Relaxed structures from a DFT study of these cases:
- bis(cyclopentadienyl)dihydridomolybdenum adsorbed on a full inhibitor layer of bis(dimethylamino)dimethylsilane (bound by SiMe2(NMe2)2 → SiC4H12N* + C2H6N*; 1.3 per nm²) on bare W(110)
- the reaction MoCp2H2 → C10H11Mo* + H* (by C-H scission; MoCp2H2 = bis(cyclopentadienyl)dihydridomolybdenum) at a full inhibitor layer of bis(dimethylamino)dimethylsilane (bound by SiMe2(NMe2)2 → SiC4H12N* + C2H6N*; 1.3 per nm²) on bare W(110)
- the reaction MoCp2H2 → MoH(C5H5)2* + H* (MoCp2H2 = bis(cyclopentadienyl)dihydridomolybdenum) at a full inhibitor layer of bis(dimethylamino)dimethylsilane (bound by SiMe2(NMe2)2 → SiC4H12N* + C2H6N*; 1.3 per nm²) on bare W(110)
- the reaction [C4H12NSi]* + MoCp2H2 → H* + [C4H12NSi]MoH(C5H5)2* (MoCp2H2 = bis(cyclopentadienyl)dihydridomolybdenum) at a full inhibitor layer of bis(dimethylamino)dimethylsilane (bound by SiMe2(NMe2)2 → SiC4H12N* + C2H6N*; 1.3 per nm²) on bare W(110)
- bis(cyclopentadienyl)dihydridomolybdenum adsorbed on a full inhibitor layer of bis(dimethylamino)dimethylsilane (bound by SiMe2(NMe2)2 → SiC4H12N* + C2H6N*; 1.3 per nm²), less one molecule per cell, on bare W(110)
- the reaction MoCp2H2 → MoH(C5H5)2* + H* (MoCp2H2 = bis(cyclopentadienyl)dihydridomolybdenum) at a full inhibitor layer of bis(dimethylamino)dimethylsilane (bound by SiMe2(NMe2)2 → SiC4H12N* + C2H6N*; 1.3 per nm²), less one molecule per cell, on bare W(110)

They can include metastable forms and reference structures, such as a clean host or a free molecule. Learned potentials proposed many of the starting structures, and made any amorphous part.

A slab (C12H36N4Si2W84), relaxed in r2SCAN+rVV10 with the first 42 atoms held:
138
Lattice="12.9382 0 0 -5.9863 11.47 0 0 0 25" pbc="T T F"
W 3.862 0.273 6
W 11.586 0.819 6
W 6.373 1.365 6
W 1.159 1.912 6
W 8.883 2.458 6
W 3.669 3.004 6
W -1.545 3.55 6
W 6.179 4.096 6
W 0.965 4.643 6
W 8.69 5.189 6
W 3.476 5.735 6
W -1.738 6.281 6
W 5.986 6.827 6
W 0.772 7.374 6
W 8.497 7.92 6
W 3.283 8.466 6
W -1.931 9.012 6
W 5.793 9.558 6
W 0.579 10.104 6
W -4.635 10.651 6
W 3.09 11.197 6
W 0 0 8.235
W 7.724 0.546 8.235
W 2.51 1.092 8.235
W 10.235 1.639 8.235
W 5.021 2.185 8.235
W -0.193 2.731 8.235
W 7.531 3.277 8.235
W 2.317 3.823 8.235
W 10.042 4.37 8.235
W 4.828 4.916 8.235
W -0.386 5.462 8.235
W 7.338 6.008 8.235
W 2.124 6.554 8.235
W -3.09 7.101 8.235
W 4.635 7.647 8.235
W -0.579 8.193 8.235
W 7.145 8.739 8.235
W 1.931 9.285 8.235
W -3.283 9.832 8.235
W 4.441 10.378 8.235
W -0.772 10.924 8.235
W 3.869 0.266 10.449
W 11.572 0.809 10.464
W 6.371 1.36 10.473
W 1.162 1.934 10.456
W 8.881 2.452 10.471
W 3.676 3.001 10.502
W -1.543 3.556 10.455
W 6.177 4.103 10.493
W 0.978 4.64 10.461
W 8.7 5.198 10.466
W 3.468 5.712 10.491
W -1.731 6.288 10.465
W 5.98 6.822 10.477
W 0.784 7.387 10.48
W 8.489 7.91 10.469
W 3.292 8.486 10.494
W -1.944 9.004 10.453
W 5.785 9.557 10.456
W 0.582 10.092 10.494
W -4.638 10.657 10.46
W 3.073 11.174 10.513
W 0.025 0.005 12.572
W 2.5 1.079 12.649
W 10.246 1.671 12.591
W -0.179 2.732 12.579
W 7.546 3.262 12.579
W 10.045 4.408 12.611
W -0.375 5.456 12.598
W 2.148 6.524 12.589
W -3.104 7.098 12.644
W 4.608 7.689 12.596
W 7.125 8.747 12.603
W -3.301 9.813 12.603
W -0.806 10.941 12.569
W 7.702 0.548 12.714
W 5.023 2.182 12.674
W 4.892 4.892 12.736
W 7.329 6.06 12.714
W -0.578 8.154 12.68
W 2.343 3.819 12.825
W 4.442 10.41 12.789
W 1.907 9.301 12.862
N 6.221 5.46 14.49
N 0.29 8.654 14.541
H 7.502 1.361 14.743
H 7.254 3.598 14.788
H -0.519 10.619 14.78
H 10.258 1.605 14.891
H 5.019 7.154 14.929
Si 2.916 1.925 14.981
H 1.149 6.771 14.956
Si 2.799 10.516 14.997
N 4.611 10.961 14.984
H 5.48 2.245 15.104
N 2.272 3.666 15.112
H 11.94 1.096 15.184
H 0.269 2.983 15.212
C 6.926 4.495 15.344
C -0.46 9.65 15.312
C 10.896 0.859 15.403
C 5.802 6.54 15.397
C 0.515 7.515 15.446
H 6.542 10.228 15.408
C 7.883 0.645 15.511
H 4.138 4.542 15.493
H 0.479 4.705 15.532
H -1.479 9.302 15.515
H 5.247 9.046 15.596
C 4.646 1.93 15.749
C 0.92 3.719 15.692
H 2.769 5.625 15.733
H -0.437 7.025 15.695
H 6.643 7.189 15.669
H 7.821 4.949 15.783
C 5.513 10.083 15.755
C 3.119 4.598 15.867
H 4.847 0.896 16.038
H 6.998 0.354 16.075
H 6.279 4.125 16.15
H 0.918 0.875 16.155
H 8.509 1.266 16.156
C 1.992 0.943 16.32
H 5.369 6.124 16.319
H 0.027 9.879 16.268
H -3.599 11.394 16.303
H 0.996 7.829 16.376
H 10.714 0.99 16.481
H 3.182 8.582 16.614
H 4.696 2.545 16.653
C 2.763 9.589 16.66
H 0.951 3.504 16.769
H 5.46 10.314 16.825
H 3.105 4.355 16.94
H 1.757 9.52 17.066
H 2.171 1.364 17.317
H 3.35 10.172 17.377

A slab (C22H48MoN4Si2W84), relaxed in r2SCAN+rVV10 with the first 42 atoms held:
161
Lattice="12.9382 0 0 -5.9863 11.47 0 0 0 30" pbc="T T F"
W 3.862 0.273 6
W 11.586 0.819 6
W 6.373 1.365 6
W 1.159 1.912 6
W 8.883 2.458 6
W 3.669 3.004 6
W -1.545 3.55 6
W 6.179 4.096 6
W 0.965 4.643 6
W 8.69 5.189 6
W 3.476 5.735 6
W -1.738 6.281 6
W 5.986 6.827 6
W 0.772 7.374 6
W 8.497 7.92 6
W 3.283 8.466 6
W -1.931 9.012 6
W 5.793 9.558 6
W 0.579 10.104 6
W -4.635 10.651 6
W 3.09 11.197 6
W 0 0 8.235
W 7.724 0.546 8.235
W 2.51 1.092 8.235
W 10.235 1.639 8.235
W 5.021 2.185 8.235
W -0.193 2.731 8.235
W 7.531 3.277 8.235
W 2.317 3.823 8.235
W 10.042 4.37 8.235
W 4.828 4.916 8.235
W -0.386 5.462 8.235
W 7.338 6.008 8.235
W 2.124 6.554 8.235
W -3.09 7.101 8.235
W 4.635 7.647 8.235
W -0.579 8.193 8.235
W 7.145 8.739 8.235
W 1.931 9.285 8.235
W -3.283 9.832 8.235
W 4.441 10.378 8.235
W -0.772 10.924 8.235
W 6.384 1.383 10.445
W -1.532 3.544 10.449
W 3.862 0.283 10.467
W 11.573 0.798 10.477
W 1.162 1.912 10.497
W 8.876 2.458 10.459
W 3.661 2.992 10.473
W 6.185 4.111 10.488
W 0.975 4.637 10.458
W 8.696 5.201 10.475
W 3.481 5.741 10.488
W -1.723 6.296 10.462
W 5.992 6.847 10.482
W 0.79 7.386 10.461
W 8.484 7.902 10.465
W 3.284 8.496 10.495
W -1.938 9.001 10.464
W 5.781 9.535 10.503
W 0.57 10.111 10.481
W -4.645 10.646 10.481
W 3.078 11.197 10.471
W 7.655 0.593 12.639
W 10.247 1.671 12.598
W -0.192 2.694 12.618
W 10.105 4.368 12.567
W 4.784 4.888 12.587
W -0.351 5.44 12.562
W 2.124 6.58 12.602
W -3.286 9.815 12.56
W -0.814 10.937 12.593
W 2.514 1.056 12.73
W 4.993 2.228 12.661
W 7.534 3.314 12.693
W 7.469 5.995 12.706
W -3.014 7.089 12.706
W -0.61 8.211 12.685
W 7.125 8.733 12.697
W 1.859 9.272 12.677
W 6.935 11.448 12.679
W 2.292 3.842 12.763
W 4.333 10.387 12.779
W 4.635 7.648 12.856
H 5.772 6.18 13.548
H 11.237 0.326 13.65
H 6.95 10.032 14.082
H 6.988 1.507 14.505
N 7.728 4.63 14.468
N -1.646 7.523 14.47
H 1.983 0.127 14.566
H 9.907 4.753 14.623
H -0.871 5.514 14.636
Si 3.565 2.341 14.846
Si 2.838 10.933 14.835
H 1.204 8.899 14.881
N 2.285 3.686 15.021
C 4.754 7.461 14.982
H -2.395 9.424 15.017
C 7.826 1.118 15.144
H 0.558 2.453 15.11
H 5.716 4.468 15.086
H 10.878 1.475 15.179
C 8.974 4.734 15.227
C -1.027 6.44 15.232
C 2.585 0.758 15.279
H 8.487 1.959 15.326
H 6.974 7.109 15.289
Mo 5.28 9.532 15.264
H 3.748 5.176 15.39
C 6.714 4.413 15.51
H 2.082 5.731 15.474
C -1.988 8.526 15.484
C 1.433 9.791 15.509
H 0.515 10.382 15.515
C 1.009 3.301 15.643
H 0.319 4.145 15.604
H -4.408 9.234 15.556
H 3.331 0.07 15.678
C 2.75 4.895 15.717
H -0.071 6.754 15.667
C 6.03 7.444 15.695
H 9.003 5.673 15.798
H 2.751 8.001 15.769
H 6.931 11.337 15.797
H 9.082 3.896 15.929
C 3.807 7.958 15.941
H 6.842 3.423 15.956
H 7.284 0.864 16.062
H 1.863 0.977 16.067
H -1.681 6.101 16.051
H -1.102 8.825 16.059
C 10.655 1.146 16.199
H -2.724 8.113 16.179
N 4.042 11.282 16.224
H 6.808 5.159 16.307
C 4.444 2.427 16.538
H 1.589 9.378 16.509
C -4.767 9.674 16.473
C 6.996 10.523 16.525
H 5.25 1.693 16.58
H 9.991 1.887 16.657
H 1.151 3.012 16.694
H 11.591 1.155 16.755
H 4.849 3.402 16.797
H 2.753 4.745 16.805
C 5.835 7.92 17.007
C 4.48 8.249 17.157
H 3.7 2.153 17.293
H 2.846 10.24 17.635
C 3.465 11.126 17.572
H 6.603 8.086 17.747
C -4.29 9.471 17.74
H 8.825 0.524 17.81
C 6.859 10.872 17.938
H -3.461 8.839 18.03
H 4.052 8.65 18.061
H 4.251 11.05 18.324
H 12.143 0.102 18.362
C -5.103 10.229 18.651
H -4.959 10.286 19.722

A slab (C16H30MoN2SiW84), relaxed in r2SCAN+rVV10 with the first 42 atoms held:
134
Lattice="12.9382 0 0 -5.9863 11.47 0 0 0 25" pbc="T T F"
W 3.862 0.273 6
W 11.586 0.819 6
W 6.373 1.365 6
W 1.159 1.912 6
W 8.883 2.458 6
W 3.669 3.004 6
W -1.545 3.55 6
W 6.179 4.096 6
W 0.965 4.643 6
W 8.69 5.189 6
W 3.476 5.735 6
W -1.738 6.281 6
W 5.986 6.827 6
W 0.772 7.374 6
W 8.497 7.92 6
W 3.283 8.466 6
W -1.931 9.012 6
W 5.793 9.558 6
W 0.579 10.104 6
W -4.635 10.651 6
W 3.09 11.197 6
W 0 0 8.235
W 7.724 0.546 8.235
W 2.51 1.092 8.235
W 10.235 1.639 8.235
W 5.021 2.185 8.235
W -0.193 2.731 8.235
W 7.531 3.277 8.235
W 2.317 3.823 8.235
W 10.042 4.37 8.235
W 4.828 4.916 8.235
W -0.386 5.462 8.235
W 7.338 6.008 8.235
W 2.124 6.554 8.235
W -3.09 7.101 8.235
W 4.635 7.647 8.235
W -0.579 8.193 8.235
W 7.145 8.739 8.235
W 1.931 9.285 8.235
W -3.283 9.832 8.235
W 4.441 10.378 8.235
W -0.772 10.924 8.235
W 1.142 1.93 10.439
W -1.722 6.285 10.443
W 3.85 0.258 10.491
W 11.575 0.798 10.48
W 6.367 1.367 10.501
W 8.876 2.438 10.475
W 3.662 2.991 10.472
W -1.551 3.552 10.459
W 6.187 4.099 10.483
W 0.969 4.651 10.469
W 8.68 5.189 10.493
W 3.479 5.736 10.465
W 6 6.84 10.48
W 0.787 7.386 10.461
W 8.488 7.932 10.492
W 3.308 8.478 10.471
W -1.923 9.017 10.482
W 5.794 9.556 10.464
W 0.583 10.118 10.466
W -4.639 10.654 10.481
W 3.082 11.192 10.483
W 12.917 0.03 12.586
W 10.249 1.639 12.6
W -0.191 2.75 12.61
W 2.279 3.849 12.63
W 10.087 4.337 12.595
W 4.779 4.911 12.594
W -0.365 5.454 12.601
W 2.119 6.581 12.627
W 4.661 7.64 12.598
W -0.563 8.219 12.63
W 1.929 9.282 12.63
W 7.746 0.586 12.74
W 2.446 1.167 12.686
W 4.972 2.173 12.67
W 7.462 3.304 12.7
W -3.031 7.032 12.683
W 7.221 8.709 12.709
W -0.745 10.966 12.71
W 7.369 6.008 12.753
W -3.232 9.84 12.755
W 4.479 10.361 12.778
H 1.794 0.392 14.287
N 7.371 4.573 14.496
C -2.336 8.328 14.462
C 8.325 7.616 14.647
C -4.584 9.139 14.635
H -0.904 10.8 14.584
H 7.638 1.459 14.716
Mo 3.577 0.304 14.834
H 5.246 4.53 14.811
C -3.191 7.163 14.779
H -1.296 8.309 14.848
Si 2.508 10.38 14.844
H 9.466 4.466 14.918
C -3.14 9.567 14.902
N 4.341 10.342 15.078
H 7.652 9.7 15.25
H 10.692 0.943 15.344
H 7.611 7.129 15.308
H 4.254 8.233 15.276
C 7.907 0.626 15.422
C 8.496 4.436 15.431
C 6.189 4.711 15.356
H 3.314 3.293 15.457
H -2.889 6.467 15.548
H 5.841 8.946 15.598
C 4.768 9.088 15.727
H 6.08 11.371 15.677
H 6.136 5.714 15.801
C 4.992 11.455 15.782
H 6.996 0.441 15.991
H 5.681 2.093 15.974
C 3.459 2.361 15.982
H 8.429 3.476 15.956
H -2.947 9.732 15.965
H 8.662 1.077 16.069
H 2.019 8.245 16.124
C 4.707 1.723 16.241
H 6.206 3.985 16.178
H 8.493 5.232 16.187
C 1.786 9.303 16.235
H 0.699 9.411 16.183
C 2.436 1.563 16.545
H 1.378 1.765 16.474
H 4.532 9.109 16.799
H 4.736 11.445 16.851
C 4.437 0.534 16.993
C 3.034 0.448 17.178
H 2.121 9.648 17.221
H -0.816 11.303 17.364
H -3.479 11.13 17.695

A slab (C16H30MoN2SiW84), relaxed in r2SCAN+rVV10 with the first 42 atoms held:
134
Lattice="12.9382 0 0 -5.9863 11.47 0 0 0 25" pbc="T T F"
W 3.862 0.273 6
W 11.586 0.819 6
W 6.373 1.365 6
W 1.159 1.912 6
W 8.883 2.458 6
W 3.669 3.004 6
W -1.545 3.55 6
W 6.179 4.096 6
W 0.965 4.643 6
W 8.69 5.189 6
W 3.476 5.735 6
W -1.738 6.281 6
W 5.986 6.827 6
W 0.772 7.374 6
W 8.497 7.92 6
W 3.283 8.466 6
W -1.931 9.012 6
W 5.793 9.558 6
W 0.579 10.104 6
W -4.635 10.651 6
W 3.09 11.197 6
W 0 0 8.235
W 7.724 0.546 8.235
W 2.51 1.092 8.235
W 10.235 1.639 8.235
W 5.021 2.185 8.235
W -0.193 2.731 8.235
W 7.531 3.277 8.235
W 2.317 3.823 8.235
W 10.042 4.37 8.235
W 4.828 4.916 8.235
W -0.386 5.462 8.235
W 7.338 6.008 8.235
W 2.124 6.554 8.235
W -3.09 7.101 8.235
W 4.635 7.647 8.235
W -0.579 8.193 8.235
W 7.145 8.739 8.235
W 1.931 9.285 8.235
W -3.283 9.832 8.235
W 4.441 10.378 8.235
W -0.772 10.924 8.235
W 3.685 2.996 10.45
W -1.747 6.291 10.437
W 3.854 0.269 10.472
W 11.582 0.816 10.49
W 6.389 1.371 10.476
W 1.165 1.916 10.472
W 8.882 2.438 10.477
W -1.538 3.563 10.47
W 6.197 4.105 10.467
W 0.968 4.637 10.504
W 8.685 5.184 10.475
W 3.47 5.728 10.475
W 5.988 6.838 10.471
W 0.773 7.368 10.476
W 8.484 7.914 10.481
W 3.289 8.469 10.485
W -1.931 9.013 10.463
W 5.787 9.562 10.466
W 0.576 10.122 10.471
W -4.642 10.648 10.473
W 3.082 11.189 10.485
W 2.531 1.06 12.629
W 10.22 1.648 12.586
W 5.019 2.187 12.612
W 10.056 4.378 12.586
W 4.845 4.938 12.588
W -3.08 7.098 12.61
W 4.667 7.668 12.594
W -0.614 8.215 12.602
W 7.156 8.724 12.645
W -3.293 9.816 12.642
W -0.783 10.918 12.614
W -5.965 11.444 12.597
W 7.485 3.323 12.691
W 2.339 3.794 12.701
W -0.445 5.48 12.682
W 7.37 6.019 12.727
W 1.893 9.302 12.655
W 7.713 0.585 12.755
W -0.158 2.75 12.78
W 2.059 6.547 12.771
W 4.452 10.379 12.789
H 3.28 5.154 13.627
H 3.365 2.346 13.745
H -0.519 1.732 14.348
N 7.418 4.667 14.467
H 7.646 1.566 14.635
H 2.273 7.445 14.555
H 5.311 4.466 14.782
Mo 0.799 4.559 14.806
H 9.513 4.874 14.824
Si 2.443 10.416 14.879
C -0.132 2.586 15.108
C 1.819 6.559 15.138
N 4.291 10.396 15.056
C 7.819 0.71 15.35
H 10.552 1.002 15.313
H 4.327 8.281 15.278
C 6.246 4.595 15.352
C 8.568 4.752 15.376
H -0.265 7.358 15.4
H 1.809 1.587 15.624
H 5.876 9.098 15.552
H 11.968 0.01 15.7
H 10.861 3.53 15.675
C 0.504 6.671 15.721
C 4.796 9.172 15.708
C 10.876 0.064 15.761
H 3.592 5.356 15.807
H 6.863 0.582 15.86
H 8.551 1.132 16.043
C 0.928 2.106 15.973
C -1.124 3.149 16.001
H 6.303 3.716 16.011
H 8.632 3.854 16.005
H 6.166 5.503 15.963
C 2.561 5.63 15.95
H 8.494 5.637 16.023
H 0.752 9.569 16.48
C 1.844 9.581 16.477
H 2.192 8.561 16.625
H 10.59 0.065 16.822
H 4.582 9.193 16.784
C 0.462 5.827 16.854
C 1.713 5.19 16.989
C 0.523 2.268 17.306
C -0.726 2.902 17.325
H 2.178 10.187 17.327
H -0.4 5.66 17.48
H 1.959 4.444 17.727
H 1.107 1.992 18.173
H -1.27 3.202 18.211

A slab (C16H30MoN2SiW84), relaxed in r2SCAN+rVV10 with the first 42 atoms held:
134
Lattice="12.9382 0 0 -5.9863 11.47 0 0 0 25" pbc="T T F"
W 3.862 0.273 6
W 11.586 0.819 6
W 6.373 1.365 6
W 1.159 1.912 6
W 8.883 2.458 6
W 3.669 3.004 6
W -1.545 3.55 6
W 6.179 4.096 6
W 0.965 4.643 6
W 8.69 5.189 6
W 3.476 5.735 6
W -1.738 6.281 6
W 5.986 6.827 6
W 0.772 7.374 6
W 8.497 7.92 6
W 3.283 8.466 6
W -1.931 9.012 6
W 5.793 9.558 6
W 0.579 10.104 6
W -4.635 10.651 6
W 3.09 11.197 6
W 0 0 8.235
W 7.724 0.546 8.235
W 2.51 1.092 8.235
W 10.235 1.639 8.235
W 5.021 2.185 8.235
W -0.193 2.731 8.235
W 7.531 3.277 8.235
W 2.317 3.823 8.235
W 10.042 4.37 8.235
W 4.828 4.916 8.235
W -0.386 5.462 8.235
W 7.338 6.008 8.235
W 2.124 6.554 8.235
W -3.09 7.101 8.235
W 4.635 7.647 8.235
W -0.579 8.193 8.235
W 7.145 8.739 8.235
W 1.931 9.285 8.235
W -3.283 9.832 8.235
W 4.441 10.378 8.235
W -0.772 10.924 8.235
W 1.139 1.93 10.433
W -1.719 6.28 10.433
W 3.857 0.256 10.494
W 11.574 0.8 10.481
W 6.369 1.373 10.502
W 8.876 2.439 10.473
W 3.665 2.989 10.473
W -1.551 3.552 10.457
W 6.188 4.101 10.491
W 0.972 4.648 10.465
W 8.681 5.184 10.49
W 3.48 5.74 10.465
W 6 6.841 10.484
W 0.789 7.387 10.468
W 8.487 7.927 10.49
W 3.307 8.482 10.476
W -1.919 9.007 10.472
W 5.791 9.56 10.459
W 0.587 10.117 10.472
W -4.639 10.653 10.481
W 3.078 11.192 10.484
W 12.916 0.029 12.595
W 10.251 1.653 12.597
W -0.198 2.753 12.604
W 2.281 3.852 12.63
W 10.08 4.341 12.595
W 4.783 4.915 12.595
W -0.358 5.453 12.596
W 2.118 6.572 12.625
W -3.017 7.031 12.639
W 4.646 7.647 12.597
W -0.558 8.191 12.647
W 7.744 0.612 12.739
W 2.418 1.171 12.672
W 4.966 2.149 12.685
W 7.462 3.327 12.71
W 7.219 8.7 12.702
W 1.938 9.306 12.678
W -0.767 10.96 12.709
W 7.362 6.027 12.781
W -3.217 9.831 12.751
W 4.478 10.37 12.765
H 0.298 9.44 13.748
H 1.73 0.491 14.289
N 7.291 4.593 14.517
C -2.438 8.27 14.521
C -4.642 9.172 14.647
Mo 3.549 0.303 14.741
H 7.733 1.513 14.666
C 8.179 7.661 14.68
H 5.142 4.591 14.757
C -3.353 7.141 14.755
H -1.417 8.196 14.926
C -3.185 9.544 14.869
Si 2.591 10.439 14.865
H 9.353 4.394 15.023
N 4.416 10.342 15.075
H 7.62 9.78 15.241
H 10.884 0.92 15.343
C 6.077 4.776 15.323
H 4.247 8.235 15.251
C 8.089 0.73 15.397
H 7.477 7.246 15.403
H 5.799 2.136 15.515
H 3.336 3.252 15.532
C 8.369 4.433 15.504
H -3.076 6.391 15.478
H 5.866 8.882 15.56
H 6.025 5.79 15.738
C 4.802 9.064 15.703
H 6.202 11.275 15.691
C 5.12 11.418 15.785
H 8.931 1.223 15.882
H -2.955 9.858 15.894
C 4.911 1.713 15.954
C 3.616 2.313 15.985
H 8.23 3.492 16.05
H 7.273 0.641 16.111
H 6.038 4.068 16.16
H 8.367 5.245 16.241
H 2.082 8.349 16.201
H 0.763 9.508 16.211
C 1.85 9.411 16.28
C 4.847 0.495 16.703
C 2.758 1.458 16.716
H 4.58 9.082 16.778
H 1.702 1.615 16.872
H -0.326 11.292 16.921
H 4.857 11.422 16.852
C 3.513 0.355 17.172
H 2.172 9.781 17.26
H -2.851 11.008 17.769
